Relaxed structures: amorphous Fe79B16P5

A learned potential made each cell by melting and quenching, and DFT then relaxed it at 0 K.

A cell of the glass, with its volume free (B17Fe82P5), relaxed in r2SCAN:
104
Lattice="10.3964 0 0 0 10.3964 0 0 0 10.3964" pbc="T T T"
B 8.124 0.9 0.148
Fe 3.951 6.47 0.188
Fe 3.537 0.537 0.396
Fe 6.559 7.036 0.411
Fe 6.067 1.206 0.494
Fe 5.869 4.314 0.681
Fe 4.847 8.922 0.762
Fe 9.519 9.984 0.817
B 4.418 2.6 0.91
P 2.661 8.58 0.991
B 9.02 3.99 1.131
Fe 10.137 5.809 1.21
Fe 9.454 2.031 1.432
Fe 1.116 0.874 1.473
Fe 0.967 3.728 1.682
Fe 3.406 4.398 1.697
Fe 7.735 5.462 1.765
Fe 0.603 8.338 1.934
Fe 7.26 2.775 2.047
Fe 2.093 6.325 2.014
Fe 8.588 8.249 2.111
Fe 7.731 0.291 2.32
Fe 5.195 6.158 2.291
Fe 2.93 2.149 2.355
Fe 5.134 0.817 2.535
Fe 6.126 8.888 2.597
Fe 2.834 10.064 2.745
Fe 5.032 3.286 3.027
Fe 3.721 7.886 2.961
B 8.856 1.794 3.36
Fe 9.011 3.925 3.394
P 7.086 7.026 3.4
Fe 10.365 0.02 3.465
Fe 9.296 6.443 3.534
Fe 0.497 2.486 3.568
Fe 0.962 5.17 3.842
B 10.115 8.336 3.845
B 1.974 1.127 3.898
Fe 6.613 4.876 4.012
B 4.477 9.623 3.953
Fe 3.851 5.61 4.227
Fe 1.681 7.634 4.201
Fe 6.925 2.177 4.332
B 8.35 0.45 4.354
Fe 2.652 3.397 4.467
Fe 8.227 8.741 4.52
Fe 4.096 1.342 4.632
Fe 6.355 10.263 4.555
Fe 5.422 7.749 4.8
B 9.03 5.256 5.137
Fe 2.588 9.897 5.223
Fe 9.244 2.056 5.396
Fe 5.237 3.521 5.5
Fe 1.324 1.682 5.745
Fe 10.231 6.935 5.675
B 4.74 9.907 5.715
Fe 0.128 4.036 5.839
Fe 7.475 6.598 5.785
Fe 10.344 9.55 5.789
Fe 7.672 4.022 6.032
Fe 2.195 5.832 6.002
B 3.61 4.409 6.066
Fe 8.075 0.237 6.387
Fe 5.926 1.382 6.506
B 2.068 3.704 6.538
P 1.728 8.104 6.543
Fe 5.149 5.879 6.602
Fe 3.941 8.224 6.632
P 8.63 8.319 6.783
Fe 6.355 9.018 6.838
Fe 3.5 2.178 6.915
P 10.029 1.039 7.292
Fe 9.16 5.693 7.464
Fe 1.601 10.293 7.549
B 7.073 5.39 7.595
Fe 4.336 0.031 7.739
Fe 8.926 3.106 7.807
Fe 0.993 5.012 7.908
Fe 6.209 3.446 7.962
Fe 1.297 2.522 8.126
Fe 3.469 4.341 8.124
Fe 0.153 7.77 8.146
Fe 3.035 6.687 8.26
Fe 7.43 7.305 8.426
Fe 6.958 0.857 8.64
Fe 8.965 9.712 8.632
B 2.737 1.006 8.824
Fe 5.249 8.025 8.828
Fe 5.539 5.533 9.014
Fe 4.669 2.038 9.168
Fe 3.146 8.99 9.198
B 10.236 5.92 9.441
Fe 9.945 1.418 9.514
B 5.274 10.157 9.559
Fe 8.11 5.234 9.707
Fe 10.231 3.81 9.824
Fe 0.983 9.645 9.867
Fe 7.771 2.897 10.004
B 4.046 4.075 10.1
Fe 1.971 4.956 10.124
Fe 1.379 7.218 10.1
Fe 9.215 7.643 10.249
Fe 2.412 2.598 10.278
Fe 7.173 9.353 10.366

A cell of the glass, with its volume free (B15Fe77P5), relaxed in r2SCAN:
97
Lattice="10.1899 0 0 0 10.1899 0 0 0 10.1899" pbc="T T T"
Fe 5.148 1.672 0.166
Fe 3.853 6.301 0.185
Fe 3.276 8.667 0.229
Fe 9.384 6.945 0.325
P 9.726 3.369 0.452
Fe 5.465 4.254 0.478
P 0.816 8.775 0.506
Fe 6.566 6.517 0.563
Fe 2.906 0.963 0.731
Fe 8.207 1.34 0.662
Fe 0.428 0.863 0.907
Fe 5.521 8.745 0.905
Fe 8.01 4.611 1.055
Fe 1.697 6.919 1.332
Fe 1.567 2.926 1.423
Fe 7.976 9.037 1.588
B 6.264 0.463 1.758
Fe 2.891 4.897 1.843
Fe 6.607 2.741 2.07
Fe 0.106 5.053 2.076
Fe 4.014 2.684 2.449
B 5.995 7.252 2.405
Fe 4.161 10.074 2.398
Fe 1.929 9.11 2.502
Fe 9.464 2.588 2.612
Fe 3.897 7.266 2.554
Fe 10.035 7.763 2.725
Fe 7.926 6.69 2.828
Fe 6.119 5.004 2.854
P 10.058 0.048 2.993
Fe 7.842 0.835 3.063
B 8.387 4.556 3.14
Fe 1.93 1.165 3.483
Fe 6.115 9.079 3.474
Fe 1.899 3.604 3.698
B 9.535 5.838 3.842
Fe 5.603 1.312 3.887
Fe 3.957 4.849 3.9
Fe 1.469 6.302 3.888
Fe 8.514 9.048 4.146
B 5.442 3.346 4.16
B 3.762 0.55 4.35
Fe 7.607 2.974 4.365
Fe 5.443 6.882 4.411
Fe 9.929 3.906 4.51
Fe 3.227 8.652 4.511
B 3.329 6.566 4.804
Fe 9.7 1.305 4.886
Fe 7.731 5.359 5.036
Fe 0.79 9.11 5
Fe 3.79 2.449 5.296
Fe 9.402 7.227 5.296
Fe 7.325 0.55 5.447
Fe 7.012 8.166 5.793
Fe 5.062 9.712 5.771
Fe 2.296 4.9 5.853
Fe 2.481 0.339 6.025
Fe 1.422 2.635 5.956
Fe 4.845 4.592 6.06
Fe 6.197 2.522 6.207
Fe 1.767 7.249 6.312
Fe 9.944 5.215 6.429
P 6.263 6.277 6.535
Fe 8.985 2.873 6.64
Fe 4.218 7.147 6.551
Fe 8.955 9.271 6.665
Fe 0.363 0.785 7.097
B 3.174 3.498 7.116
B 6.822 9.663 7.231
Fe 7.289 4.386 7.303
B 1.026 8.979 7.326
Fe 3.292 9.077 7.681
Fe 5.308 0.835 7.773
Fe 8.008 1.054 7.848
Fe 9.875 7.235 7.798
B 1.088 5.699 7.883
Fe 3.08 1.672 8.145
Fe 1.252 3.565 8.1
Fe 3.064 5.383 8.135
Fe 4.957 3.312 8.193
Fe 7.695 6.675 8.194
Fe 5.58 8.333 8.347
Fe 5.373 5.76 8.536
B 3.77 7.281 8.593
Fe 9.231 4.715 8.781
Fe 9.866 1.964 8.961
Fe 1.701 7.481 8.956
Fe 1.619 10.172 9.012
Fe 9.469 9.402 9.125
Fe 7.113 2.823 9.215
B 4.217 10.164 9.313
B 7.152 4.981 9.379
Fe 6.697 0.042 9.587
B 1.662 2.035 9.633
P 7.55 8.231 9.711
Fe 3.247 3.46 9.961
Fe 1.273 5.152 10.014

A cell of the glass, with its volume free (B17Fe81P5), relaxed in r2SCAN:
103
Lattice="10.3594 0 0 0 10.3594 0 0 0 10.3594" pbc="T T T"
B 2.938 1.689 0.014
Fe 7.622 8.57 0.026
B 0.211 3.538 0.069
Fe 0.719 1.276 0.292
Fe 4.098 0.043 0.383
B 9.181 2.567 0.471
Fe 4.883 2.678 0.456
Fe 2.218 3.483 0.541
Fe 4.906 6.682 0.505
Fe 9.916 9.43 0.598
Fe 9.213 6.965 0.872
B 7.447 0.083 1.153
Fe 2.006 9.442 1.187
Fe 7.225 2.113 1.404
Fe 0.869 5.281 1.361
B 3.907 8.582 1.49
B 5.579 0.891 1.574
Fe 8.735 4.377 1.577
Fe 2.661 6.996 1.636
Fe 5.933 9.047 1.59
Fe 6.347 4.562 1.714
Fe 3.906 4.767 1.759
Fe 9.126 0.986 2.115
Fe 2.982 1.763 2.23
Fe 0.269 2.718 2.198
Fe 7.131 6.785 2.32
Fe 8.377 9.008 2.305
Fe 0.521 7.817 2.375
P 2.014 3.878 2.856
P 9.587 6.015 2.884
Fe 4.834 7.319 2.936
Fe 4.247 10.178 2.86
Fe 0.958 0.248 3.03
Fe 5.374 2.612 3.002
Fe 6.751 0.392 3.342
Fe 7.789 2.983 3.605
Fe 2.619 8.645 3.615
B 6.758 8.569 3.649
Fe 2.511 5.925 3.88
Fe 5.559 5.033 3.989
Fe 8.648 7.701 4.153
B 2.777 0.332 4.263
Fe 0.078 4.139 4.268
Fe 8.12 5.246 4.301
Fe 3.585 3.775 4.38
Fe 8.999 10.083 4.357
Fe 9.783 1.858 4.459
P 0.451 8.625 4.494
Fe 1.886 2.144 4.587
Fe 4.4 1.479 4.855
Fe 5.132 9.439 4.93
P 4.009 7.351 5.032
Fe 0.046 6.38 5.095
Fe 6.295 7.094 5.215
Fe 6.832 1.513 5.406
B 5.202 3.45 5.685
Fe 0.929 0.076 5.756
Fe 7.427 9.117 5.778
B 8.317 6.675 5.855
Fe 1.976 7.453 5.865
Fe 8.618 3.24 6.072
Fe 6.79 4.834 6.145
Fe 4.176 5.389 6.225
Fe 1.647 4.921 6.305
Fe 8.884 0.759 6.639
Fe 0.638 2.513 6.596
Fe 9.743 8.361 6.552
Fe 3.153 0.511 6.728
B 5.153 2.036 6.751
Fe 3.26 3.1 6.801
Fe 9.563 5.338 7.005
Fe 5.712 0.044 7.189
B 6.147 8.28 7.171
Fe 4.022 8.388 7.167
B 0.735 6.639 7.499
Fe 7.618 6.916 7.756
Fe 1.54 8.561 7.833
Fe 7.098 1.965 7.928
Fe 5.509 3.832 7.953
P 7.8 4.406 8.074
Fe 0.161 0.276 8.219
Fe 5.283 6.328 8.246
Fe 2.766 6.399 8.168
Fe 7.821 9.492 8.155
Fe 9.579 2.786 8.586
Fe 4.328 1.73 8.663
Fe 1.772 2.457 8.698
B 4.319 9.969 8.665
Fe 1.136 4.796 8.898
Fe 9.564 7.888 8.887
Fe 2.401 0.187 9.065
Fe 3.65 4.353 9.213
Fe 5.671 8.511 9.158
Fe 9.311 5.187 9.62
Fe 3.294 8.225 9.715
B 1.074 9.194 9.679
Fe 6.208 0.489 9.839
Fe 8.579 0.872 9.798
Fe 7.258 3.426 9.959
B 5.468 4.679 10.095
Fe 7.134 6.093 10.102
Fe 1.062 7.151 10.123
B 2.616 5.716 10.34

A cell of the glass, with its volume free (B15Fe77P5), relaxed in r2SCAN:
97
Lattice="10.1702 0 0 0 10.1702 0 0 0 10.1702" pbc="T T T"
Fe 8.497 6.957 0.157
P 0.678 6.713 0.416
B 6.208 0.356 0.694
Fe 3.954 1.318 0.704
Fe 7.502 4.444 0.904
Fe 1.698 10.137 0.903
Fe 9.896 3.227 1.359
Fe 1.899 4.807 1.4
Fe 2.557 7.724 1.375
Fe 4.964 8.984 1.373
B 3.373 3.293 1.494
Fe 7.795 1.987 1.565
Fe 7.801 9.391 1.563
Fe 4.414 5.732 1.795
Fe 6.678 6.944 1.798
Fe 0.108 8.341 1.83
Fe 9.709 0.554 1.862
Fe 1.69 2.128 2.08
Fe 5.386 3.231 2.217
Fe 9.31 5.725 2.259
B 8.513 7.732 2.595
Fe 5.794 0.822 2.654
B 3.713 1.981 2.701
B 8.537 3.763 2.776
Fe 3.395 10.156 2.993
B 7.857 0.679 3.217
Fe 6.781 4.892 3.218
Fe 4.34 7.69 3.351
Fe 6.598 8.789 3.449
Fe 3.418 3.893 3.542
Fe 0.808 4.2 3.541
Fe 2.339 6.074 3.528
Fe 1.026 10.128 3.605
Fe 9.595 2.049 3.799
B 6.013 6.716 3.778
Fe 7.211 2.624 3.954
Fe 0.196 7.355 3.997
P 2.289 8.376 3.986
Fe 8.963 9.369 4.11
Fe 2.111 2.074 4.429
B 5.506 3.647 4.436
Fe 7.946 6.884 4.358
Fe 4.625 1.715 4.565
Fe 8.862 4.616 4.68
Fe 4.661 5.544 4.7
Fe 4.899 9.354 5.048
Fe 7.151 0.623 5.257
B 7.224 8.75 5.342
Fe 3.096 7.18 5.711
Fe 2.709 10.145 5.663
B 6.247 2.51 5.785
Fe 0.425 3.338 5.753
Fe 2.495 4.733 5.783
Fe 0.338 0.782 5.869
Fe 6.759 4.761 5.901
Fe 0.422 5.974 5.875
Fe 5.862 7.295 5.925
B 8.495 6.131 6.186
Fe 8.375 2.482 6.29
Fe 4.53 3.51 6.29
Fe 8.808 8.199 6.414
Fe 1.081 8.472 6.468
Fe 4.69 0.827 6.755
Fe 2.422 2.269 6.87
B 1.866 6.576 7.349
Fe 6.67 9.238 7.312
Fe 8.919 4.549 7.352
Fe 4.576 5.892 7.451
Fe 3.854 8.608 7.487
Fe 9.068 0.236 7.672
Fe 6.677 1.605 7.735
P 0.174 2.306 7.807
Fe 1.093 4.528 7.8
Fe 7.377 6.621 7.843
P 3.274 4.125 8.069
Fe 1.761 0.323 8.173
Fe 6.394 4.014 8.245
Fe 9.96 6.797 8.241
B 5.59 7.579 8.18
B 8.335 8.421 8.477
Fe 4.27 2.208 8.599
Fe 1.765 8.106 8.917
Fe 5.225 0.013 9.069
B 8.039 5.141 9.145
Fe 8.422 2.887 9.151
Fe 2.415 5.811 9.372
Fe 7.802 0.433 9.593
Fe 6.109 5.941 9.728
Fe 9.858 9.131 9.745
Fe 2.018 2.958 9.799
Fe 9.972 4.776 9.844
Fe 4.268 7.34 9.809
Fe 6.699 8.425 9.774
P 3.325 9.415 9.797
Fe 0.07 1.461 9.907
Fe 6.105 2.344 10.106
Fe 4.386 4.194 10.099
